Relaxed structures from a DFT study of one N2 molecule on free-standing monolayer h-BN with a six-atom hole (one ring) whose 6 rim atoms each carry one H

They can include metastable forms, forms that only their symmetry keeps from distorting, and reference structures, such as a clean host or a free molecule. Many lattices were held, and may come from another functional. Learned potentials proposed many of the starting structures, and made any amorphous part.

A sheet (33 B, 6 H and 35 N atoms), relaxed in r2SCAN+rVV10:
74
Lattice="14.9898 0 0 -7.4949 12.9816 0 0 0 14" pbc="T T F"
B 7.506 10.094 5.337
H 7.506 11.289 5.292
B 7.507 5.797 5.443
N 5.008 7.239 5.433
N 7.506 7.239 5.405
N 10.005 7.239 5.428
B -3.734 7.961 5.436
B 3.757 7.961 5.442
B 6.256 7.956 5.4
B 8.757 7.955 5.394
N -3.732 9.399 5.418
N 3.755 9.399 5.43
N 6.261 9.399 5.369
N 8.752 9.399 5.359
B -4.979 10.122 5.383
B -2.485 10.125 5.443
B 5.002 10.122 5.402
N -4.932 11.539 5.385
N 4.955 11.539 5.415
H -5.803 12.042 5.369
H 5.826 12.042 5.405
B -3.729 12.287 5.434
N 3.762 0.758 5.465
N 6.26 0.752 5.479
N 8.753 0.752 5.485
N 11.251 0.758 5.488
H 1.502 0.89 5.49
H 13.511 0.89 5.527
B 2.538 1.489 5.486
B 5.015 1.476 5.477
B 7.506 1.473 5.484
B 9.998 1.476 5.491
B 12.475 1.489 5.513
N 2.517 2.914 5.503
N 5.011 2.917 5.484
N 7.506 2.916 5.483
N 10.001 2.917 5.494
N 12.496 2.914 5.52
N 0.011 2.976 5.542
B -1.239 3.644 5.526
B 1.261 3.644 5.518
B 3.765 3.64 5.49
B 6.259 3.637 5.477
B 8.753 3.638 5.481
B 11.247 3.64 5.501
N -1.241 5.086 5.507
N 1.264 5.086 5.503
N 3.761 5.08 5.481
N 6.258 5.078 5.461
N 8.755 5.078 5.462
N 11.251 5.08 5.485
B -2.488 5.803 5.486
B 0.011 5.803 5.499
B 2.511 5.802 5.484
B 5.009 5.799 5.458
B 10.004 5.799 5.459
N -2.487 7.242 5.465
N 0.011 7.244 5.484
N 2.51 7.242 5.467
B -1.237 7.964 5.47
B 1.26 7.964 5.473
N -1.236 9.405 5.462
N 1.259 9.405 5.467
B 0.011 10.126 5.47
B 2.508 10.126 5.454
N -2.479 11.569 5.452
N 0.011 11.569 5.476
N 2.502 11.569 5.465
B -1.235 12.29 5.471
B 1.258 12.29 5.478
B 3.752 12.287 5.457
H 0.011 1.97 5.553
N 7.513 9.166 8.588
N 7.952 8.166 8.708

A sheet (33 B, 6 H and 35 N atoms), relaxed in r2SCAN+rVV10:
74
Lattice="14.9898 0 0 -7.4949 12.9816 0 0 0 14" pbc="T T F"
H 1.501 0.859 5.491
H -5.806 12.003 5.51
N 3.759 0.721 5.601
B 2.536 1.453 5.579
N 8.747 9.362 5.64
B -4.982 10.084 5.614
B 7.502 10.056 5.641
H 7.5 11.251 5.587
N -4.935 11.5 5.551
N -2.483 11.531 5.647
B -3.732 12.25 5.595
N 6.256 0.715 5.688
N 8.749 0.715 5.733
N 11.246 0.72 5.737
H 13.505 0.853 5.659
B 5.011 1.438 5.662
B 7.502 1.436 5.718
B 9.994 1.438 5.74
B 12.471 1.451 5.71
H 0.006 1.93 5.709
N 0.008 2.937 5.719
N 2.513 2.877 5.655
N 5.007 2.879 5.689
N 7.502 2.878 5.726
N 9.997 2.879 5.742
N 12.492 2.876 5.731
B -1.242 3.606 5.73
B 1.258 3.606 5.695
B 3.761 3.603 5.69
B 6.255 3.6 5.716
B 8.749 3.6 5.736
B 11.244 3.603 5.741
N -1.245 5.048 5.736
N 1.26 5.047 5.718
N 3.757 5.042 5.72
N 6.254 5.04 5.727
N 8.751 5.041 5.732
N 11.247 5.043 5.739
B -2.492 5.765 5.734
B 0.007 5.764 5.731
B 2.507 5.765 5.723
B 5.005 5.761 5.727
B 7.502 5.759 5.725
B 10 5.762 5.727
N -2.491 7.205 5.721
N 0.008 7.206 5.733
N 2.506 7.204 5.733
N 5.004 7.202 5.731
N 7.503 7.201 5.711
N 10.001 7.202 5.704
B -3.738 7.924 5.697
B -1.241 7.926 5.72
B 1.256 7.926 5.732
B 3.753 7.923 5.732
B 6.253 7.918 5.716
B 8.752 7.918 5.687
N -3.736 9.362 5.661
N -1.24 9.367 5.703
N 1.255 9.367 5.731
N 3.751 9.362 5.734
N 6.258 9.362 5.702
B -2.488 10.088 5.669
B 0.007 10.088 5.715
B 2.503 10.088 5.736
B 4.998 10.085 5.733
N 0.007 11.531 5.711
N 2.498 11.531 5.738
B 3.748 12.25 5.746
B -1.239 12.252 5.682
B 1.254 12.252 5.728
N 4.952 11.502 5.761
H 5.823 12.006 5.772
N -7.333 12.944 8.133
N -6.337 12.673 8.509

A sheet (33 B, 6 H and 35 N atoms), relaxed in r2SCAN+rVV10:
74
Lattice="14.9898 0 0 -7.4949 12.9816 0 0 0 14" pbc="T T F"
N 14.071 1.03 5.336
N 14.586 0.283 5.955
B -4.995 10.091 8.238
N -4.949 11.507 8.196
H -5.821 12.009 8.175
B -3.746 12.255 8.234
N 3.746 0.726 8.258
N 6.244 0.721 8.28
N 8.737 0.721 8.34
H 1.486 0.858 8.322
B 4.999 1.444 8.271
B 7.49 1.442 8.306
B 2.522 1.456 8.299
N 2.5 2.882 8.317
N 4.995 2.885 8.28
N 7.49 2.884 8.303
B 3.749 3.609 8.293
B 6.243 3.606 8.287
B 8.737 3.606 8.323
N 3.745 5.048 8.289
N 6.242 5.047 8.284
N 8.739 5.046 8.302
N 11.235 5.048 8.341
N 1.248 5.053 8.324
B -2.504 5.771 8.335
B -0.005 5.77 8.33
B 2.494 5.771 8.299
B 4.993 5.768 8.285
B 7.49 5.766 8.287
B 9.988 5.768 8.306
N -2.503 7.21 8.298
N -0.005 7.212 8.301
N 2.493 7.211 8.293
N 4.992 7.208 8.289
N 7.49 7.207 8.283
N 9.989 7.207 8.279
B -3.75 7.929 8.278
B -1.253 7.932 8.292
B 1.244 7.932 8.297
B 3.741 7.93 8.3
B 6.241 7.925 8.295
B 8.74 7.924 8.275
N -3.748 9.367 8.256
N -1.252 9.373 8.277
N 1.243 9.373 8.301
N 3.739 9.368 8.324
N 6.246 9.369 8.324
N 8.735 9.368 8.268
B -2.501 10.094 8.26
B -0.005 10.094 8.292
B 2.492 10.094 8.329
B 7.491 10.064 8.318
N -2.495 11.537 8.254
N -0.005 11.537 8.299
B -1.251 12.258 8.277
B 1.242 12.259 8.335
B 9.981 1.445 8.386
N -0.005 2.943 8.419
N 9.985 2.885 8.369
B -1.255 3.613 8.421
B 1.245 3.612 8.354
B 11.231 3.609 8.387
N -1.257 5.053 8.363
B 4.987 10.091 8.352
H 7.493 11.258 8.361
N 2.486 11.538 8.361
N 4.94 11.508 8.407
H 5.813 12.01 8.432
B 3.735 12.256 8.414
N 11.233 0.727 8.453
B 12.454 1.46 8.531
H -0.003 1.938 8.457
N 12.478 2.884 8.458
H 13.484 0.865 8.664
